Relaxed surfaces of Mg2RuGa (P63/mmc)

Miller indices refer to the conventional cell with roughly a = 4.4 Å, c = 8.7 Å. A slab's termination, or an adsorbate's site, needn't be the most stable one. Unless it was free, the lattice is the bulk crystal's, which may come from another functional.

A (0001) slab (2 Ga, 4 Mg and 2 Ru atoms), relaxed in r2SCAN:
8
Lattice="4.324 0 0 -2.162 3.7447 0 0 0 21.6639" pbc="T T F"
Mg 2.162 1.248 7.261
Ga 0 0 8.664
Ru 0 2.496 8.69
Mg 2.162 1.248 10.156
Mg 0 2.496 11.508
Ga 0 0 13
Ru 2.162 1.248 12.974
Mg 0 2.496 14.403

A (0001) slab with Cl added as an adsorbate (1 Cl, 6 Ga, 12 Mg and 6 Ru atoms), relaxed in r2SCAN with the first 12 atoms held:
25
Lattice="0 7.4894 0 -6.486 3.7447 0 0 0 21.6639" pbc="T T F"
Mg -2.162 1.248 6.011
Mg -4.324 4.993 6.011
Mg 0 4.993 6.011
Ga 0 0 7.414
Ru -4.324 2.496 7.44
Ru 0 2.496 7.44
Ga -2.162 3.745 7.414
Ru -2.162 6.241 7.44
Ga -4.324 7.489 7.414
Mg -2.162 1.248 8.906
Mg -4.324 4.993 8.906
Mg 0 4.993 8.906
Mg -4.324 2.52 10.267
Mg -6.465 6.229 10.267
Mg -2.183 6.229 10.267
Ga -2.144 3.734 11.673
Ru -4.324 4.993 11.745
Ga -4.324 7.51 11.673
Ga -0.018 7.479 11.673
Ru -2.162 1.248 11.754
Ru 0 4.993 11.754
Mg -0.039 2.519 13.22
Mg -2.123 6.264 13.22
Mg -4.324 9.941 13.22
Cl -4.324 4.993 14.39

A (0001) slab with Cl added as an adsorbate (1 Cl, 6 Ga, 12 Mg and 6 Ru atoms), relaxed in r2SCAN with the first 12 atoms held:
25
Lattice="0 7.4894 0 -6.486 3.7447 0 0 0 21.6639" pbc="T T F"
Mg -2.162 1.248 6.011
Mg -4.324 4.993 6.011
Mg 0 4.993 6.011
Ga 0 0 7.414
Ru -4.324 2.496 7.44
Ru 0 2.496 7.44
Ga -2.162 3.745 7.414
Ru -2.162 6.241 7.44
Ga -4.324 7.489 7.414
Mg -2.162 1.248 8.906
Mg -4.324 4.993 8.906
Mg 0 4.993 8.906
Mg -4.269 2.465 10.241
Mg -2.212 6.207 10.299
Mg -6.481 6.302 10.299
Ga -6.477 3.74 11.399
Ru -2.194 1.267 11.63
Ru -4.321 4.984 11.733
Ru -6.476 8.74 11.733
Ga -2.143 3.772 11.919
Ga -4.339 7.46 11.919
Mg -4.519 2.609 13.149
Mg -0.013 2.153 13.29
Mg -1.871 6.424 13.29
Cl -1.161 0.67 14.92
